Relaxed structures: amorphous Fe55B31Zr14

A learned potential made each cell by melting and quenching, and DFT then relaxed it at 0 K.

A cell of the glass, with its volume free (B30Fe54Zr14), relaxed in r2SCAN:
98
Lattice="10.3327 0 0 0 10.3327 0 0 0 10.3327" pbc="T T T"
Fe 3.465 0.098 0.135
Zr 8.73 2.68 0.206
B 2.663 2.149 0.419
B 5.633 9.99 0.374
Zr 9.17 5.974 0.471
Fe 3.155 6.407 0.532
Fe 6.714 4.568 0.628
B 1.418 5.161 0.604
B 2.743 8.474 0.679
B 9.689 0.381 0.813
Zr 5.19 2.233 0.862
Fe 0.974 7.405 0.949
B 4.616 4.839 1.003
Fe 1.354 9.803 1.243
B 6.827 9.234 1.346
Fe 8.896 8.861 1.446
Fe 0.684 1.894 1.647
Fe 2.834 3.858 1.751
Zr 5.945 6.84 1.788
B 1.978 5.824 2.125
B 7.18 3.101 2.158
Fe 0.347 4.236 2.238
Fe 3.041 1.278 2.382
B 3.795 5.659 2.441
Fe 5.038 9.986 2.427
B 10.183 0.011 2.488
Fe 8.125 4.925 2.481
B 8.934 3.056 2.594
Zr 7.817 0.803 2.683
B 0.457 8.52 2.74
Fe 5.514 4.254 2.931
B 0.771 6.688 2.998
Fe 9.062 7.131 3.038
Zr 3.047 7.991 3.1
B 1.819 3.08 3.312
Fe 7.01 8.591 3.424
Fe 5.623 1.974 3.847
Fe 1.509 10.14 3.99
Fe 9.397 9.421 4.089
Fe 2.035 5.306 4.171
B 2.265 1.745 4.318
Zr 10.242 1.997 4.308
Fe 7.728 3.317 4.258
Fe 9.877 5.228 4.288
B 5.89 10.206 4.293
Fe 3.61 3.29 4.412
Fe 4.351 5.773 4.44
Fe 3.842 0.43 4.592
Zr 7.055 5.909 4.71
Fe 0.923 7.844 4.773
Fe 5.127 8.422 5.208
Fe 7.516 9.54 5.543
Fe 9.124 7.496 5.603
B 9.271 3.605 5.66
Fe 5.862 3.39 5.823
Fe 8.005 1.61 5.859
B 0.725 6.107 5.906
Fe 1.073 3.999 5.998
B 5.121 6.465 6.127
Fe 5.72 0.703 6.218
B 4.104 1.987 6.188
Fe 2.738 6.857 6.186
Fe 2.079 1.803 6.375
B 7.785 3.782 6.535
Zr 10.239 10.198 6.519
Fe 9.185 5.341 6.655
Fe 6.936 7.586 6.715
Zr 3.735 4.457 7.038
Zr 3.194 9.777 7.107
B 5.744 9.288 7.24
Fe 0.522 7.831 7.292
Fe 6.48 5.389 7.434
B 8.722 8.518 7.402
B 5.185 2.227 7.543
Fe 9.923 2.749 7.512
Fe 4.657 7.519 7.69
Fe 7.599 10.142 7.784
Fe 7.272 2.216 7.998
B 1.694 3.128 7.957
Fe 8.774 6.762 8.334
B 9.007 1.067 8.429
Zr 1.021 5.482 8.43
Fe 8.374 4.34 8.591
Fe 3.435 2.057 8.663
B 3.274 6.455 8.731
Fe 5.428 0.467 8.793
Fe 5.7 3.65 8.982
Fe 2.035 8.242 9.101
Zr 1.062 0.881 9.205
B 0.115 7.48 9.349
B 7.176 5.73 9.38
Zr 6.907 8.183 9.371
Fe 9.55 9.22 9.367
Fe 5.124 5.916 9.507
Fe 3.216 4.224 9.719
Fe 4.364 8.312 9.86
Fe 0.997 3.382 10.031
Fe 7.688 0.299 10.135

A cell of the glass, with its volume free (B32Fe56Zr14), relaxed in r2SCAN:
102
Lattice="10.4559 0 0 0 10.4559 0 0 0 10.4559" pbc="T T T"
B 7.322 8.33 0.208
B 7.142 3.639 0.291
Fe 5.484 4.64 0.273
B 2.034 7.253 0.26
Fe 3.755 8.466 0.267
Fe 4.574 0.987 0.608
Zr 0.734 5.025 0.735
B 10.328 2.618 0.751
Fe 3.392 5.656 0.775
Fe 2.134 2.569 0.936
Fe 5.797 6.933 0.871
Zr 9.546 9.601 0.959
B 4.028 3.38 1.29
Fe 2.268 10.443 1.251
Fe 5.946 9.25 1.445
B 0.466 1.195 1.533
Fe 8.74 3.729 1.518
Fe 8.249 7.316 1.696
B 10.254 7.104 1.874
Fe 1.484 8.289 1.878
Fe 6.185 2.753 1.963
B 4.15 9.983 2.108
B 5.729 0.64 2.397
Fe 7.207 5.281 2.384
Fe 8.823 1.508 2.501
B 1.795 1.435 2.645
Fe 4.836 4.816 2.59
Fe 3.896 1.748 2.777
Fe 0.239 2.912 2.816
Fe 9.841 5.254 3.116
B 1.033 6.63 3.09
Zr 3.88 7.52 3.098
Fe 7.538 10.095 3.15
Zr 2.368 4.399 3.23
Fe 6.697 7.806 3.314
Fe 0.269 0.096 3.363
Fe 2.631 10.07 3.599
B 5.915 6.089 3.894
Fe 8.168 3.429 3.998
B 6.173 4.208 4.023
Fe 5.137 9.966 4.075
Fe 6.202 1.807 4.189
Zr 9.495 7.773 4.16
Fe 1.857 2.076 4.481
B 8.042 1.286 4.589
B 1.123 5.984 4.706
Fe 1.627 8.107 4.72
Fe 4.299 2.983 4.841
B 7.3 8.976 4.838
B 3.501 0.925 4.869
Fe 9.921 1.882 5.011
Fe 7.729 5.812 4.971
Fe 4.558 5.257 5.051
Fe 9.086 10.129 5.193
Fe 10.253 4.336 5.342
Fe 2.254 4.267 5.785
B 4.852 0.83 5.868
Fe 3.528 9.319 5.869
Fe 2.923 6.593 6.018
Zr 5.547 7.708 5.986
Fe 6.777 0.129 6.081
Fe 6.403 4.222 6.116
Zr 1.323 0.107 6.177
B 0.993 2.676 6.19
B 9.138 6.467 6.353
Fe 7.916 2.315 6.493
Fe 3.098 2.043 6.71
Fe 8.023 8.33 6.65
B 4.176 3.932 6.768
B 9.855 2.723 6.904
Fe 0.765 6.168 6.923
B 1.943 8.2 6.866
Fe 10.322 8.381 6.911
Fe 5.574 2.27 7.139
Fe 9.038 4.65 7.525
B 2.886 4.956 7.509
Fe 7.287 6.266 7.553
Fe 4.753 5.749 7.745
Zr 9.319 0.231 7.89
B 7.009 9.64 7.959
B 6.96 0.986 8.116
B 9.413 6.806 8.089
Fe 3.694 7.978 8.078
Zr 4.576 0.055 8.328
B 2.267 1.21 8.388
Zr 1.011 3.502 8.388
Fe 6.611 4.118 8.533
B 0.04 5.666 8.896
Fe 2.306 6.208 8.994
Fe 6.038 8.049 9.023
Fe 8.549 8.445 9.038
Zr 1.535 9.224 9.147
Zr 3.772 3.225 9.198
B 6.02 5.994 9.281
Zr 8.71 2.534 9.406
B 4.423 6.686 9.645
Fe 6.082 2.136 9.74
B 2.834 0.928 9.944
Fe 0.77 1.245 9.921
Fe 7.095 10.362 9.978
Zr 8.267 5.75 10.088
Fe 10.448 7.375 10.095

A cell of the glass, with its volume free (B30Fe54Zr14), relaxed in r2SCAN:
98
Lattice="10.3517 0 0 0 10.3517 0 0 0 10.3517" pbc="T T T"
Fe 9.408 10.263 0.132
Zr 3.852 3.065 0.292
B 7.65 9.115 0.275
B 7.594 2.985 0.422
B 0.874 7.141 0.409
Zr 4.83 8.715 0.435
B 5.076 0.832 0.455
Fe 9.427 2.193 0.614
Zr 0.975 4.156 0.712
B 2.374 7.875 0.842
B 2.425 9.632 1.007
Fe 3.881 6.301 1.098
Fe 1.123 0.871 1.283
Zr 6.319 4.993 1.351
B 8.812 8.68 1.491
Fe 6.197 2.186 1.67
Fe 0.482 8.822 1.652
Zr 9.353 6.253 1.769
B 5.882 0.175 1.876
Fe 7.01 7.806 2.055
Fe 3.759 0.728 2.167
B 0.064 2.366 2.355
Fe 8.557 3.532 2.386
Fe 3.008 4.626 2.449
Zr 8.429 0.533 2.538
Fe 1.685 6.655 2.46
Fe 2.094 2.353 2.909
Fe 2.742 8.848 2.866
Fe 5.104 8.982 3.144
Fe 4.715 3.265 3.156
Fe 0.752 4.308 3.319
B 0.808 8.319 3.611
Fe 9.116 8.467 3.641
Fe 0.742 0.27 3.682
Fe 7.696 5.93 3.658
B 6.285 4.435 3.81
Zr 4.654 6.331 3.828
B 9.293 4.599 4.005
B 3.569 1.946 4.241
B 2.122 5.634 4.186
Zr 5.777 0.877 4.305
Fe 9.986 2.376 4.347
Fe 0.066 6.417 4.439
Fe 6.868 8.232 4.558
Fe 7.731 3.248 4.785
Fe 2.912 0.028 4.915
Fe 2.836 3.867 4.904
Fe 2.236 7.546 4.915
B 1.892 1.931 5.031
Fe 8.478 0.411 5.246
B 8.477 7.097 5.319
B 8.775 5.449 5.427
Fe 4.368 8.606 5.443
Fe 5.197 3.731 5.48
Fe 0.358 9.142 5.548
Fe 6.624 5.679 5.678
B 8.576 8.74 5.822
Fe 10.262 4.166 5.891
B 5.811 7.433 6.234
Fe 0.354 1.1 6.313
Fe 3.771 1.899 6.301
Fe 1.927 5.524 6.316
B 8.815 2.2 6.352
B 4.648 0.08 6.457
Fe 6.474 9.496 6.531
Fe 4.168 6.122 6.649
Fe 1.735 2.997 6.986
Zr 6.393 1.936 7.127
Fe 2.492 8.241 7.125
Zr 10.293 7.113 7.222
Fe 7.673 7.471 7.325
B 9.984 2.813 7.418
B 5.656 4.624 7.368
Fe 2.718 0.191 7.534
Zr 8.031 4.548 7.54
B 0.808 9.654 7.521
B 6.072 6.313 7.636
Fe 3.836 3.932 7.742
Fe 4.963 8.137 8.019
Zr 8.683 9.95 7.99
B 3.162 2.093 8.399
Fe 0.296 4.423 8.462
Fe 5.032 0.304 8.624
Fe 8.572 2.255 8.844
B 3.358 9.084 8.826
B 8.832 6.272 8.945
B 2.195 3.617 8.955
Zr 0.854 1.489 9.085
Zr 2.574 6.316 9.128
Fe 6.211 3.427 9.345
Fe 5.115 5.568 9.26
Fe 1.33 9.07 9.504
B 0.025 6.08 9.727
Fe 7 7.101 9.657
Fe 9.372 7.977 9.894
Fe 3.172 0.525 9.975
Fe 7.03 0.861 10.106
Fe 8.722 4.585 10.149

A cell of the glass, with its volume free (B32Fe56Zr14), relaxed in r2SCAN:
102
Lattice="10.4616 0 0 0 10.4616 0 0 0 10.4616" pbc="T T T"
B 7.733 7.156 0.069
Zr 1.331 7.407 0.075
Zr 9.041 2.588 0.221
Fe 1.552 2.97 0.217
B 2.941 9.359 0.811
B 1.029 9.798 0.848
Fe 4.058 2.794 0.926
Fe 2.426 0.926 1.061
Fe 6.426 3.923 1.086
Fe 0.433 4.766 1.249
Zr 6.52 9.089 1.152
Fe 6.232 1.57 1.447
Fe 6.188 6.326 1.511
Fe 8.389 0.286 1.937
B 4.796 4.974 1.958
Fe 9.924 8.733 1.974
Fe 0.189 0.889 2.065
Zr 3.96 7.52 2.134
B 0.053 2.961 2.222
Fe 2.754 4.821 2.153
Zr 8.558 6.001 2.189
Fe 1.838 9.246 2.637
Zr 4.173 0.418 2.796
Fe 2.067 2.566 2.824
B 6.423 4.711 2.935
Zr 8.024 2.786 3.112
Fe 4.847 3.204 3.08
B 6.373 7.518 3.115
Zr 1.024 6.752 3.289
Fe 7.882 8.874 3.525
Fe 0.491 4.222 3.79
Fe 6.591 0.559 3.904
B 9.294 7.558 3.947
B 8.63 0.505 4.034
Fe 5.24 5.936 4.018
Fe 10.23 9.697 4.125
Fe 10.401 1.935 4.27
B 3.333 2.152 4.325
B 3.329 9.123 4.286
Fe 3.08 4.42 4.503
Fe 5.415 8.777 4.451
Fe 1.891 0.547 4.624
B 1.692 8.705 4.629
B 9.21 3.897 4.917
Fe 7.189 4.51 4.898
Fe 3.286 6.965 4.994
Fe 9.769 5.841 5.266
B 1.385 5.302 5.365
Zr 5.355 2.604 5.498
Fe 4.141 0.182 5.637
Zr 7.354 6.975 5.608
Fe 7.878 9.717 5.598
Fe 9.735 8.246 5.889
B 6.196 0.286 5.961
B 0.934 9.453 5.995
Fe 2.342 2.622 6.071
Fe 1.314 7.234 6.149
B 4.986 7.264 6.073
B 2.71 9.071 6.092
Zr 8.386 1.94 6.176
B 0.478 1.621 6.305
Fe 4.831 5.225 6.404
Fe 0.173 3.692 6.456
B 8.604 4.566 6.452
B 0.587 5.573 6.981
Fe 5.771 8.932 6.998
Fe 1.912 0.435 7.124
Fe 2.5 4.962 7.146
B 3.698 1.492 7.157
Fe 9.958 10.354 7.195
Fe 6.84 3.977 7.39
B 8.381 8.699 7.375
Fe 3.386 7.402 7.598
Fe 5.589 1.204 7.825
Fe 7.524 10.435 7.803
Fe 4.159 3.429 7.851
Fe 1.212 8.655 7.964
Fe 3.827 9.851 7.954
Fe 5.662 6.68 8.077
B 1.429 6.536 8.198
Zr 9.285 6.632 8.236
B 7.423 2.177 8.445
Fe 8.959 3.821 8.418
Fe 0.444 1.889 8.473
B 8.887 1.306 8.567
B 5.542 4.73 8.608
B 2.209 3.521 8.674
Fe 7.128 8.261 8.966
B 5.791 9.842 9.026
Fe 3.122 1.771 9.123
Fe 0.704 4.755 9.089
Fe 1.998 10.124 9.525
Fe 5.855 2.875 9.581
Fe 7.297 5.271 9.742
Fe 4.286 8.327 9.763
Zr 9.483 9.66 9.808
Fe 7.162 0.703 9.961
Zr 3.765 5.335 10.026
B 9.427 5.1 10.211
B 5.949 7.003 10.164
Fe 4.543 0.343 10.411
B 0.677 0.991 10.448
